Relaxed structures from a DFT study of N on O's site in amorphous In-Zn oxide (In:Zn = 1:5)

They can include metastable forms and reference structures, such as a clean host or a free molecule. Learned potentials proposed many of the starting structures, and made any amorphous part.

A periodic cell (In12NO77Zn60, charge +1), relaxed in r2SCAN:
150
Lattice="12.2896 0 0 0 12.2896 0 0 0 12.2896" pbc="T T T"
Zn 5.715 0.232 0.076
O 3.819 0.579 0.156
Zn 6.823 3.344 0.178
O 0.778 8.066 0.349
O 7.076 1.449 0.642
O 0.378 1.462 0.578
Zn 11.214 8.78 0.567
O 10.411 6.911 0.663
O 9.2 9.608 0.672
O 9.874 0.657 0.94
Zn 2.421 5.064 0.954
O 6.524 10.944 1.009
O 6.712 7.371 1.058
O 5.722 4.577 1.231
O 2.967 3.204 1.289
Zn 4.725 7.748 1.28
Zn 2.84 11.687 1.284
O 0.679 5.556 1.639
Zn 8.082 8.532 1.721
O 11.649 10.523 1.658
Zn 9.78 11.123 1.672
O 8.651 5.014 1.943
Zn 11.211 1.566 1.973
O 3.324 6.609 2.027
Zn 1.41 7.358 2.01
Zn 8.124 0.895 2.132
Zn 1.53 2.149 2.095
Zn 4.648 3.41 2.348
Zn 6.875 5.775 2.253
Zn 9.87 6.609 2.456
Zn 6.021 10.627 2.739
O 4.962 9.015 2.815
O 11.024 3.133 3.052
O 2.91 11.216 3.09
O 0.37 0.804 3.167
Zn 0.13 4.805 3.352
O 1.308 8.705 3.402
Zn 12.108 9.97 3.411
O 9.059 11.799 3.363
O 4.687 1.828 3.497
N 8.895 8.174 3.537
Zn 3.162 9.308 3.482
O 8.14 2.13 3.608
In 9.245 3.967 3.683
O 1.441 3.185 3.77
O 10.426 8.66 3.803
Zn 3.307 5.949 3.878
O 10.677 5.705 3.961
Zn 4.211 0.011 4.106
O 4.408 4.423 4.162
Zn 9.073 10.129 4.197
O 6.708 6.372 4.271
Zn 5.443 7.842 4.266
O 6.034 11.706 4.287
Zn 1.426 12.02 4.297
Zn 6.469 1.514 4.506
Zn 12.141 2.339 4.532
O 1.487 5.779 4.589
Zn 9.286 0.882 4.817
In 3.185 2.754 4.859
O 3.586 7.777 4.949
Zn 1.627 7.691 5.056
Zn 10.97 7.252 5.153
O 0.11 10.782 5.205
O 2.839 0.633 5.351
In 6.088 4.697 5.491
O 10.879 1.511 5.732
O 8.278 4.107 5.673
In 7.867 7.817 5.776
O 6.039 8.982 5.795
O 7.798 0.667 6.034
O 5.823 2.642 6.032
O 8.63 9.857 5.996
O 11.538 4.151 6.189
O 0.195 7.569 6.311
In 6.745 11.061 6.253
Zn 11.725 12.21 6.393
Zn 9.821 5.028 6.504
O 9.601 6.96 6.518
O 2.246 3.471 6.579
In 0.947 5.254 6.564
Zn 4.257 8.72 6.678
Zn 0.55 9.475 6.655
O 2.573 9.78 6.747
O 5.053 5.636 7.014
Zn 2.756 11.763 7.006
O 4.874 11.787 7.128
In 7.752 2.458 7.217
Zn 4.996 1.397 7.374
Zn 11.084 2.741 7.455
O 1.034 0.511 7.556
Zn 3.631 4.563 7.659
Zn 9.401 10.228 7.739
O 7.359 7.332 7.939
O 10.635 11.667 7.911
O 2.095 5.622 8.231
O 7.471 10.659 8.258
In 1.929 2.267 8.374
O 4.012 2.733 8.426
O 9.474 2.316 8.467
O 10.001 5.03 8.513
O 7.074 4.096 8.594
Zn 6.2 5.86 8.565
O 4.783 9 8.611
O 0.392 9.789 8.566
O 6.553 1.415 8.66
Zn 2.35 9.524 8.744
In 9.235 6.93 8.815
Zn 6.741 8.94 8.826
O 0.085 3.185 8.946
Zn 4.744 10.989 8.956
Zn 0.164 11.658 8.963
O 2.845 11.427 9.135
Zn 10.005 0.638 9.248
O 9.831 8.876 9.153
Zn 5.713 2.961 9.491
Zn 7.121 12.125 9.52
Zn 11.62 4.944 9.58
Zn 8.703 4.02 9.699
Zn 11.8 8.608 9.808
Zn 1.845 6.328 10.003
O 2.438 8.193 10.077
O 12.152 6.721 10.188
Zn 4.345 7.887 10.24
O 11.707 0.525 10.393
O 5.578 6.401 10.394
O 2.119 1.899 10.508
O 5.619 11.496 10.613
O 8.78 12.103 10.562
O 8.627 6.02 10.69
O 7.277 8.943 10.754
Zn 2.798 12.286 10.817
In 9.127 9.998 10.896
In 0.114 2.477 11.039
O 11.257 9.983 11.197
O 5.192 3.219 11.269
O 2.812 5.339 11.385
Zn 7.199 7.051 11.428
O 8.568 3.307 11.517
O 11.413 4.303 11.482
Zn 4.708 5.099 11.568
Zn 8.768 1.382 11.775
Zn 3.467 2.488 11.828
Zn 2.203 9.063 11.827
Zn 5.876 9.894 11.794
O 4.248 8.832 12.037
O 1.826 11.006 12.067
Zn 9.553 5.041 12.233
Zn 12.119 6.175 12.206
In 12.118 11.696 12.201

A periodic cell (In12NO77Zn60, charge +1), relaxed in HSE06:
150
Lattice="12.2896 0 0 0 12.2896 0 0 0 12.2896" pbc="T T T"
Zn 5.711 0.228 0.081
O 3.815 0.581 0.159
Zn 6.809 3.337 0.173
O 0.778 8.072 0.352
O 7.07 1.45 0.642
O 0.371 1.454 0.56
Zn 11.215 8.786 0.562
O 10.409 6.916 0.673
O 9.194 9.626 0.664
Zn 2.427 5.072 0.948
O 9.853 0.672 0.953
O 6.49 10.947 1.023
O 6.725 7.364 1.062
O 5.73 4.562 1.246
O 2.968 3.211 1.287
Zn 4.738 7.756 1.286
Zn 2.85 11.668 1.275
O 0.683 5.554 1.635
Zn 8.112 8.516 1.712
O 11.649 10.536 1.653
Zn 9.785 11.134 1.67
Zn 11.219 1.566 1.955
O 8.66 5.004 1.967
O 3.333 6.608 2.033
Zn 1.422 7.352 1.999
Zn 8.137 0.922 2.134
Zn 1.527 2.162 2.081
Zn 6.883 5.766 2.253
Zn 4.64 3.418 2.362
Zn 9.876 6.586 2.465
O 4.97 9.002 2.829
Zn 5.999 10.624 2.752
O 0.394 0.805 3.145
O 11.013 3.123 3.051
O 2.935 11.21 3.087
Zn 0.133 4.804 3.349
O 1.317 8.698 3.395
Zn 12.11 9.949 3.403
O 9.065 11.794 3.365
O 4.676 1.84 3.523
N 8.922 8.188 3.538
Zn 3.169 9.301 3.496
O 8.14 2.136 3.618
In 9.252 3.962 3.696
O 1.436 3.185 3.767
O 10.403 8.651 3.805
Zn 3.31 5.945 3.882
O 10.683 5.692 3.97
Zn 4.209 0.025 4.121
O 4.402 4.417 4.186
Zn 9.074 10.137 4.213
O 6.707 6.364 4.293
Zn 5.447 7.84 4.287
O 6.032 11.71 4.298
Zn 1.44 12.013 4.279
Zn 6.471 1.516 4.519
Zn 12.138 2.31 4.501
O 1.493 5.769 4.598
Zn 9.277 0.884 4.822
In 3.164 2.755 4.854
Zn 1.63 7.678 5.044
O 3.589 7.774 4.957
Zn 10.964 7.244 5.16
O 0.122 10.788 5.192
O 2.83 0.642 5.355
In 6.089 4.694 5.496
O 10.89 1.503 5.723
O 8.283 4.104 5.671
In 7.872 7.826 5.772
O 6.05 8.986 5.803
O 7.798 0.667 6.045
O 5.85 2.651 6.043
O 8.62 9.859 6.001
O 11.528 4.174 6.215
O 0.199 7.578 6.293
In 6.743 11.069 6.257
Zn 11.736 12.209 6.393
Zn 9.805 5.038 6.52
O 9.588 6.969 6.516
O 2.238 3.458 6.574
In 0.948 5.239 6.554
Zn 4.263 8.732 6.682
Zn 0.557 9.475 6.651
O 2.576 9.781 6.75
O 5.059 5.614 7.019
Zn 2.757 11.762 7.009
O 4.877 11.792 7.126
In 7.753 2.458 7.223
Zn 5.011 1.402 7.368
Zn 11.09 2.74 7.447
O 1.04 0.517 7.565
Zn 3.621 4.555 7.647
Zn 9.394 10.231 7.743
O 7.367 7.338 7.938
O 10.639 11.663 7.904
O 2.079 5.607 8.214
O 7.465 10.666 8.25
In 1.923 2.269 8.375
O 3.996 2.722 8.417
O 9.476 2.315 8.451
O 9.989 5.05 8.526
O 7.07 4.091 8.594
Zn 6.213 5.862 8.556
O 4.792 9.007 8.614
O 0.387 9.787 8.562
O 6.559 1.417 8.658
Zn 2.342 9.535 8.745
In 9.223 6.936 8.825
Zn 6.747 8.946 8.824
O 0.087 3.175 8.95
Zn 4.739 10.991 8.953
Zn 0.161 11.658 8.956
O 2.847 11.429 9.141
Zn 10.009 0.635 9.238
O 9.82 8.874 9.162
Zn 5.701 2.953 9.477
Zn 7.12 12.124 9.52
Zn 11.605 4.937 9.591
Zn 8.691 4.028 9.699
Zn 11.792 8.607 9.803
Zn 1.84 6.334 9.981
O 2.442 8.194 10.066
O 12.151 6.716 10.191
Zn 4.348 7.902 10.24
O 11.709 0.518 10.399
O 5.578 6.408 10.384
O 2.112 1.905 10.505
O 5.62 11.5 10.608
O 8.785 12.101 10.554
O 8.626 6.031 10.693
Zn 2.791 0.005 10.82
O 7.285 8.955 10.754
In 9.129 10.005 10.898
In 0.113 2.466 11.03
O 11.251 9.987 11.197
O 5.184 3.226 11.256
O 2.805 5.352 11.379
Zn 7.191 7.062 11.422
O 8.56 3.31 11.514
O 11.415 4.282 11.482
Zn 4.694 5.096 11.523
Zn 8.753 1.38 11.779
Zn 3.466 2.485 11.832
Zn 2.207 9.052 11.818
Zn 5.881 9.903 11.794
O 4.254 8.829 12.04
O 1.825 11.001 12.064
Zn 9.55 5.034 12.228
Zn 12.112 6.18 12.209
In 12.13 11.685 12.192

A periodic cell (In12NO77Zn60, net moment 1 μB), relaxed in r2SCAN:
150
Lattice="12.2896 0 0 0 12.2896 0 0 0 12.2896" pbc="T T T"
Zn 5.666 0.296 0.091
O 3.778 0.606 0.142
Zn 6.857 3.321 0.192
O 0.81 8.053 0.357
O 7.117 1.428 0.64
O 0.408 1.544 0.567
O 10.428 6.942 0.629
Zn 11.251 8.808 0.591
O 9.17 9.561 0.702
O 10.125 0.47 0.762
O 6.64 7.287 0.943
Zn 2.391 5.061 0.965
O 6.518 11.122 1.238
O 2.971 3.221 1.298
O 5.763 4.545 1.252
Zn 4.691 7.729 1.258
Zn 2.797 11.701 1.261
O 0.637 5.561 1.657
Zn 7.976 8.481 1.665
O 11.69 10.496 1.671
Zn 9.81 11.069 1.722
Zn 11.183 1.543 1.947
O 8.703 5.109 1.936
O 3.322 6.565 2.025
Zn 1.427 7.345 2.026
Zn 1.51 2.177 2.088
Zn 7.68 0.45 2.216
Zn 6.89 5.801 2.255
Zn 4.652 3.418 2.358
Zn 10.162 6.601 2.44
O 4.911 8.983 2.786
O 10.975 3.105 3.016
Zn 6.402 10.28 2.991
O 2.874 11.229 3.058
O 0.353 0.813 3.155
Zn 0.133 4.8 3.397
O 1.38 8.678 3.422
Zn 3.176 9.329 3.445
Zn 12.104 9.848 3.434
O 9.023 11.669 3.377
O 4.678 1.821 3.478
O 8.089 1.995 3.48
N 7.695 8.793 3.531
In 9.159 3.881 3.589
O 10.591 8.589 3.687
O 1.403 3.188 3.776
Zn 3.328 5.961 3.907
O 10.651 5.675 4.009
Zn 4.242 12.259 4.009
O 4.369 4.391 4.176
Zn 9.281 9.909 4.189
O 6.665 6.306 4.266
Zn 5.478 7.87 4.258
O 6.062 11.733 4.277
Zn 1.406 11.998 4.266
Zn 6.456 1.521 4.515
Zn 12.094 2.318 4.508
O 1.489 5.79 4.599
Zn 9.26 0.827 4.734
In 3.157 2.713 4.843
O 3.623 7.729 4.99
Zn 10.959 7.328 5.137
Zn 1.663 7.699 5.099
O 0.118 10.787 5.221
O 2.861 0.598 5.305
In 6.069 4.673 5.48
O 8.285 4.048 5.608
O 10.831 1.497 5.706
In 7.772 7.912 5.786
O 5.963 9.046 5.868
O 7.829 0.683 6.04
O 5.828 2.632 6.042
O 8.677 9.888 6.003
O 11.55 4.138 6.163
In 6.762 11.097 6.247
O 0.191 7.565 6.325
Zn 9.828 5.047 6.37
O 9.512 6.975 6.423
Zn 11.714 12.222 6.383
O 2.254 3.471 6.572
In 0.945 5.256 6.567
Zn 4.233 8.724 6.716
Zn 0.543 9.483 6.665
O 2.564 9.777 6.767
O 5.062 5.624 7.016
Zn 2.779 11.766 6.98
In 7.774 2.457 7.212
O 4.878 11.802 7.169
Zn 5.002 1.407 7.393
Zn 11.067 2.759 7.439
O 1.052 0.522 7.532
Zn 3.632 4.565 7.654
Zn 9.408 10.252 7.754
O 10.651 11.684 7.925
O 7.327 7.378 7.958
O 2.101 5.629 8.23
O 7.477 10.684 8.264
In 1.929 2.278 8.36
O 4.02 2.748 8.436
O 10.011 5.049 8.432
O 9.485 2.331 8.486
O 7.096 4.11 8.589
Zn 6.195 5.869 8.562
O 0.398 9.796 8.579
O 6.569 1.43 8.671
In 9.224 6.931 8.745
O 4.772 9.041 8.661
Zn 2.358 9.54 8.769
O 0.085 3.214 8.923
Zn 6.728 8.989 8.867
Zn 4.749 11.03 9.015
Zn 0.187 11.674 8.951
O 2.843 11.448 9.147
O 9.819 8.868 9.152
Zn 10.018 0.649 9.274
Zn 5.731 2.982 9.494
Zn 11.611 4.978 9.54
Zn 7.143 12.147 9.545
Zn 8.734 4.015 9.692
Zn 11.787 8.622 9.813
Zn 1.877 6.345 10.005
O 2.456 8.211 10.113
O 12.176 6.738 10.165
Zn 4.376 7.954 10.3
O 11.744 0.56 10.363
O 5.551 6.404 10.378
O 2.121 1.946 10.491
O 8.644 6.015 10.643
O 8.797 12.097 10.575
O 5.661 11.512 10.671
Zn 2.72 0.037 10.816
O 7.25 8.982 10.81
In 9.13 9.989 10.922
In 0.116 2.516 11.023
O 11.245 9.982 11.205
O 5.21 3.225 11.277
O 11.411 4.347 11.45
O 2.819 5.334 11.398
Zn 7.199 7.039 11.361
O 8.606 3.29 11.531
Zn 4.725 5.106 11.597
Zn 3.459 2.525 11.824
Zn 2.194 9.116 11.839
Zn 8.825 1.346 11.888
Zn 5.939 9.989 11.958
O 4.272 8.926 12.07
O 1.76 11.047 12.051
Zn 9.548 5.058 12.223
Zn 12.142 6.196 12.173
In 12.03 11.755 12.218

A periodic cell (In12NO77Zn60, net moment 1 μB), relaxed in HSE06:
150
Lattice="12.2896 0 0 0 12.2896 0 0 0 12.2896" pbc="T T T"
Zn 5.682 0.243 0.109
O 3.796 0.586 0.16
Zn 6.863 3.325 0.248
O 0.825 8.044 0.341
O 7.122 1.396 0.625
O 0.411 1.554 0.56
O 10.462 6.955 0.636
Zn 11.267 8.81 0.57
O 9.159 9.563 0.684
O 10.125 0.465 0.758
O 6.639 7.228 0.943
Zn 2.429 5.052 0.953
O 6.513 11.072 1.224
O 3 3.223 1.324
Zn 4.711 7.71 1.26
Zn 2.794 11.679 1.268
O 5.986 4.349 1.57
O 0.664 5.539 1.646
Zn 7.95 8.477 1.616
O 11.696 10.497 1.658
Zn 9.816 11.053 1.712
Zn 11.192 1.534 1.936
O 8.789 5.157 1.969
O 3.342 6.535 2.016
Zn 1.447 7.323 2.001
Zn 1.504 2.2 2.087
Zn 7.722 0.489 2.219
Zn 6.956 5.798 2.318
Zn 4.656 3.379 2.442
Zn 10.198 6.628 2.462
O 4.924 8.957 2.789
O 10.962 3.086 3.016
Zn 6.401 10.28 2.994
O 0.374 0.812 3.132
O 2.889 11.213 3.066
Zn 0.142 4.804 3.39
O 1.391 8.659 3.394
Zn 3.187 9.314 3.447
Zn 12.109 9.815 3.417
O 9.032 11.672 3.364
O 8.096 2.001 3.502
N 7.71 8.775 3.504
O 4.647 1.798 3.571
In 9.17 3.886 3.588
O 10.582 8.586 3.679
O 1.391 3.185 3.788
Zn 3.329 5.947 3.906
O 10.692 5.67 4.024
Zn 4.231 12.241 4.062
Zn 9.291 9.923 4.202
Zn 1.405 11.982 4.248
O 4.339 4.375 4.252
O 6.687 6.335 4.332
Zn 5.464 7.867 4.284
O 6.062 11.72 4.292
Zn 6.461 1.515 4.542
Zn 12.082 2.291 4.483
O 1.498 5.777 4.605
Zn 9.252 0.829 4.747
In 3.117 2.696 4.864
O 3.612 7.738 4.988
Zn 10.958 7.329 5.142
Zn 1.656 7.684 5.073
O 0.114 10.788 5.207
O 2.822 0.592 5.32
In 6.077 4.664 5.47
O 8.296 4.051 5.595
O 10.843 1.487 5.705
In 7.78 7.916 5.777
O 5.975 9.05 5.868
O 8.665 9.888 6.001
O 7.828 0.682 6.059
O 5.879 2.647 6.073
O 11.544 4.156 6.204
In 6.759 11.099 6.248
O 0.2 7.582 6.308
Zn 9.819 5.061 6.378
O 9.509 6.989 6.423
Zn 11.725 12.218 6.388
In 0.945 5.241 6.549
O 2.244 3.451 6.595
Zn 4.231 8.749 6.704
Zn 0.549 9.486 6.655
O 2.565 9.797 6.767
O 5.072 5.609 6.993
Zn 2.771 11.782 6.992
In 7.784 2.46 7.225
O 4.881 11.835 7.161
Zn 5.025 1.436 7.407
Zn 11.084 2.755 7.448
O 1.049 0.549 7.559
Zn 3.63 4.567 7.617
Zn 9.394 10.265 7.75
O 7.351 7.391 7.948
O 10.648 11.689 7.922
O 2.109 5.66 8.174
O 7.465 10.694 8.253
In 1.936 2.286 8.39
O 9.983 5.065 8.444
O 9.49 2.333 8.478
O 4.021 2.769 8.459
Zn 6.235 5.874 8.495
O 7.092 4.104 8.603
O 4.784 9.075 8.64
O 0.385 9.816 8.566
O 6.582 1.435 8.694
In 9.224 6.942 8.761
Zn 2.339 9.583 8.76
O 0.102 3.218 8.945
Zn 6.738 8.993 8.856
Zn 4.747 11.052 8.996
Zn 0.174 11.692 8.951
O 9.791 8.879 9.156
O 2.848 11.471 9.157
Zn 10.022 0.65 9.273
Zn 5.748 2.964 9.522
Zn 11.572 4.967 9.554
Zn 7.145 12.137 9.552
Zn 8.717 4.033 9.714
Zn 11.756 8.653 9.793
Zn 1.783 6.416 9.91
O 12.114 6.758 10.133
O 2.444 8.239 10.086
O 5.511 6.44 10.284
Zn 4.365 8.024 10.264
O 11.748 0.576 10.376
O 2.139 1.957 10.515
O 8.629 6.022 10.649
O 8.804 12.087 10.567
O 5.66 11.5 10.664
Zn 2.71 0.043 10.833
O 7.248 8.963 10.803
In 9.119 9.988 10.926
In 0.134 2.527 11.03
Zn 4.469 5.091 11.125
O 11.231 9.999 11.2
O 5.192 3.323 11.299
O 2.631 5.328 11.331
Zn 7.149 7.01 11.346
O 8.596 3.295 11.544
O 11.411 4.34 11.452
Zn 2.192 9.116 11.829
Zn 8.822 1.345 11.883
Zn 3.49 2.485 11.88
Zn 5.934 9.967 11.941
O 4.267 8.901 12.066
O 1.749 11.052 12.057
Zn 9.55 5.078 12.245
Zn 12.152 6.189 12.169
In 12.02 11.76 12.214

A periodic cell (In12NO77Zn60, charge -1), relaxed in r2SCAN:
150
Lattice="12.2896 0 0 0 12.2896 0 0 0 12.2896" pbc="T T T"
Zn 5.676 0.296 0.084
O 3.785 0.6 0.137
Zn 6.863 3.325 0.197
O 0.826 8.054 0.368
O 7.124 1.435 0.644
O 0.399 1.531 0.58
Zn 11.253 8.793 0.595
O 10.453 6.927 0.653
O 9.152 9.53 0.699
O 10.121 0.452 0.754
O 6.618 7.279 0.92
Zn 2.406 5.056 0.98
O 5.755 4.541 1.247
Zn 4.681 7.746 1.239
O 6.535 11.128 1.196
O 2.961 3.206 1.305
Zn 2.8 11.705 1.263
O 0.655 5.558 1.669
Zn 7.946 8.477 1.716
O 11.682 10.484 1.678
Zn 9.793 11.04 1.715
O 8.703 5.144 1.94
Zn 11.158 1.518 1.962
O 3.33 6.56 2.013
Zn 1.44 7.346 2.043
Zn 1.484 2.182 2.1
Zn 7.713 0.474 2.217
Zn 6.875 5.816 2.262
Zn 4.645 3.421 2.365
Zn 10.144 6.701 2.499
O 4.825 9.067 2.691
O 10.946 3.088 3.013
Zn 6.374 10.312 2.95
O 2.838 11.259 3.066
O 0.328 0.823 3.175
Zn 0.145 4.83 3.416
O 1.363 8.671 3.446
Zn 3.145 9.343 3.439
O 9.036 11.701 3.356
O 4.659 1.823 3.48
O 8.075 2.024 3.487
Zn 12.07 9.827 3.451
In 9.151 3.912 3.588
N 7.564 8.783 3.562
O 10.602 8.527 3.656
O 1.374 3.201 3.782
Zn 3.404 6.016 3.915
O 10.663 5.66 4.024
Zn 4.227 12.261 4.017
Zn 5.643 8.013 4.135
Zn 9.149 9.832 4.081
O 4.343 4.38 4.176
O 6.641 6.239 4.24
O 6.054 11.755 4.27
Zn 1.384 12.002 4.274
Zn 6.448 1.525 4.511
Zn 12.062 2.339 4.517
O 1.54 5.8 4.613
Zn 9.26 0.825 4.728
In 3.133 2.719 4.838
O 3.695 7.765 4.941
Zn 1.724 7.707 5.122
Zn 10.981 7.338 5.152
O 0.11 10.782 5.229
O 2.845 0.605 5.312
In 6.055 4.67 5.474
O 8.308 4.038 5.631
O 10.822 1.498 5.726
In 7.789 7.937 5.752
O 5.983 9.084 5.927
O 7.834 0.689 6.041
O 5.834 2.635 6.045
O 8.722 9.903 5.989
O 11.569 4.133 6.175
In 6.788 11.095 6.233
O 0.223 7.557 6.331
Zn 9.845 5.053 6.359
O 9.522 6.981 6.426
Zn 11.7 12.216 6.386
O 2.25 3.46 6.584
In 0.962 5.26 6.565
Zn 4.249 8.723 6.677
Zn 0.54 9.482 6.667
O 2.566 9.767 6.755
O 5.05 5.602 7.027
Zn 2.784 11.761 6.978
In 7.787 2.466 7.209
O 4.88 11.806 7.163
Zn 5.012 1.406 7.388
O 1.051 0.511 7.538
Zn 11.065 2.763 7.452
Zn 3.63 4.545 7.672
Zn 9.423 10.238 7.741
O 7.328 7.367 7.946
O 10.661 11.677 7.942
O 2.098 5.607 8.25
O 7.491 10.685 8.262
In 1.925 2.266 8.367
O 4.019 2.73 8.448
O 10.022 5.048 8.435
O 9.489 2.328 8.503
O 7.105 4.108 8.602
Zn 6.198 5.863 8.555
O 0.408 9.783 8.583
O 6.58 1.432 8.667
In 9.22 6.928 8.735
O 4.758 9.037 8.654
Zn 6.721 8.988 8.829
Zn 2.375 9.52 8.757
O 0.085 3.203 8.938
Zn 4.754 11.026 9.001
Zn 0.196 11.662 8.957
O 2.842 11.435 9.146
O 9.83 8.859 9.153
Zn 10.022 0.641 9.281
Zn 5.738 2.976 9.498
Zn 7.149 12.143 9.535
Zn 11.612 4.973 9.556
Zn 8.741 4.024 9.708
Zn 11.793 8.611 9.819
Zn 1.882 6.327 10.023
O 2.451 8.194 10.106
O 12.184 6.729 10.183
Zn 4.379 7.94 10.281
O 11.75 0.548 10.371
O 5.55 6.388 10.372
O 2.121 1.935 10.499
O 8.654 6.02 10.648
O 8.797 12.091 10.579
O 5.659 11.52 10.656
Zn 2.729 0.026 10.815
O 7.243 8.978 10.781
In 9.124 9.975 10.923
In 0.116 2.506 11.036
O 11.244 9.97 11.211
O 5.213 3.215 11.28
O 2.83 5.308 11.405
Zn 7.198 7.041 11.355
O 8.614 3.296 11.544
O 11.419 4.338 11.462
Zn 4.743 5.104 11.622
Zn 3.46 2.523 11.829
Zn 2.205 9.11 11.834
Zn 8.828 1.346 11.884
Zn 5.94 9.985 11.94
O 4.271 8.928 12.027
O 1.762 11.043 12.054
Zn 12.153 6.185 12.195
In 12.028 11.742 12.227
Zn 9.548 5.089 12.261

A periodic cell (In12NO77Zn60, charge -1), relaxed in HSE06:
150
Lattice="12.2896 0 0 0 12.2896 0 0 0 12.2896" pbc="T T T"
Zn 5.677 0.274 0.097
O 3.786 0.589 0.148
Zn 6.854 3.306 0.193
O 0.823 8.055 0.367
O 7.125 1.42 0.645
O 0.397 1.531 0.563
Zn 11.251 8.794 0.596
O 10.126 0.445 0.741
O 10.455 6.919 0.659
O 9.147 9.531 0.698
O 6.622 7.277 0.925
Zn 2.417 5.064 0.971
O 5.759 4.521 1.247
Zn 4.689 7.757 1.25
O 6.527 11.109 1.207
O 2.962 3.211 1.301
Zn 2.797 11.678 1.259
O 0.664 5.554 1.665
Zn 7.931 8.49 1.723
O 11.688 10.489 1.673
Zn 9.803 11.039 1.708
Zn 11.168 1.512 1.944
O 8.71 5.136 1.963
O 3.34 6.558 2.017
Zn 1.454 7.342 2.029
Zn 1.478 2.198 2.085
Zn 7.716 0.483 2.229
Zn 6.874 5.797 2.252
Zn 4.634 3.432 2.377
Zn 10.149 6.682 2.503
O 4.834 9.057 2.709
O 10.925 3.067 3.009
Zn 6.369 10.311 2.976
O 2.858 11.251 3.068
O 0.351 0.822 3.153
O 9.043 11.705 3.346
Zn 0.159 4.837 3.417
O 1.377 8.663 3.437
Zn 12.08 9.806 3.445
O 4.651 1.837 3.502
O 8.069 2.031 3.496
Zn 3.16 9.34 3.473
In 9.157 3.907 3.599
N 7.572 8.773 3.582
O 10.6 8.53 3.653
O 1.365 3.201 3.779
Zn 3.412 6.018 3.92
O 10.678 5.65 4.025
Zn 4.226 12.279 4.02
Zn 5.658 8.001 4.144
Zn 9.149 9.84 4.085
O 4.327 4.371 4.196
O 6.61 6.213 4.221
O 6.052 11.763 4.284
Zn 1.397 11.999 4.259
Zn 6.447 1.533 4.525
Zn 12.054 2.312 4.483
O 1.551 5.79 4.626
Zn 9.247 0.828 4.734
In 3.11 2.722 4.833
O 3.695 7.769 4.951
Zn 10.974 7.334 5.149
Zn 1.722 7.693 5.109
O 0.125 10.787 5.22
O 2.84 0.617 5.313
In 6.048 4.671 5.471
O 8.312 4.041 5.625
O 10.834 1.49 5.718
In 7.805 7.977 5.756
O 5.995 9.093 5.936
O 8.722 9.928 5.994
O 7.829 0.695 6.053
O 5.859 2.652 6.055
O 11.557 4.161 6.203
In 6.786 11.106 6.238
O 0.225 7.566 6.314
Zn 9.829 5.068 6.375
O 9.509 6.996 6.42
Zn 11.71 12.212 6.386
O 2.241 3.449 6.581
In 0.96 5.249 6.558
Zn 4.257 8.733 6.681
Zn 0.55 9.48 6.664
O 2.571 9.772 6.759
O 5.058 5.583 7.029
Zn 2.787 11.762 6.978
In 7.788 2.473 7.214
O 4.88 11.816 7.165
Zn 5.027 1.415 7.382
Zn 11.072 2.762 7.445
O 1.062 0.519 7.545
Zn 3.621 4.54 7.657
Zn 9.415 10.25 7.752
O 7.338 7.375 7.949
O 10.668 11.678 7.939
O 2.087 5.6 8.23
O 7.481 10.693 8.255
In 1.921 2.269 8.368
O 4.005 2.724 8.437
O 10.008 5.071 8.448
O 9.489 2.33 8.487
Zn 6.21 5.868 8.546
O 7.102 4.105 8.605
O 0.404 9.783 8.581
O 6.587 1.435 8.664
In 9.21 6.937 8.75
O 4.766 9.043 8.659
Zn 6.726 8.994 8.829
Zn 2.367 9.533 8.758
O 0.09 3.194 8.941
Zn 4.746 11.028 9
Zn 0.196 11.664 8.951
O 9.817 8.859 9.162
O 2.842 11.436 9.159
Zn 10.028 0.643 9.274
Zn 5.727 2.97 9.483
Zn 7.147 12.143 9.536
Zn 11.598 4.966 9.564
Zn 8.73 4.032 9.712
Zn 11.784 8.612 9.815
Zn 1.877 6.335 10.001
O 2.453 8.197 10.095
O 12.183 6.725 10.181
Zn 4.377 7.95 10.283
O 11.753 0.546 10.374
O 5.549 6.394 10.364
O 2.118 1.939 10.496
O 8.802 12.084 10.568
O 8.649 6.027 10.653
O 5.661 11.52 10.655
Zn 2.717 0.031 10.826
O 7.253 8.987 10.781
In 9.124 9.979 10.934
In 0.119 2.498 11.027
O 11.232 9.971 11.214
O 5.208 3.209 11.268
O 2.828 5.326 11.398
Zn 7.188 7.051 11.355
O 8.61 3.293 11.545
O 11.425 4.319 11.459
Zn 4.733 5.092 11.582
Zn 3.464 2.506 11.837
Zn 2.198 9.104 11.823
Zn 8.821 1.338 11.886
Zn 5.939 9.983 11.934
O 4.268 8.926 12.032
O 1.749 11.04 12.053
Zn 12.149 6.184 12.196
In 12.022 11.738 12.221
Zn 9.546 5.085 12.263
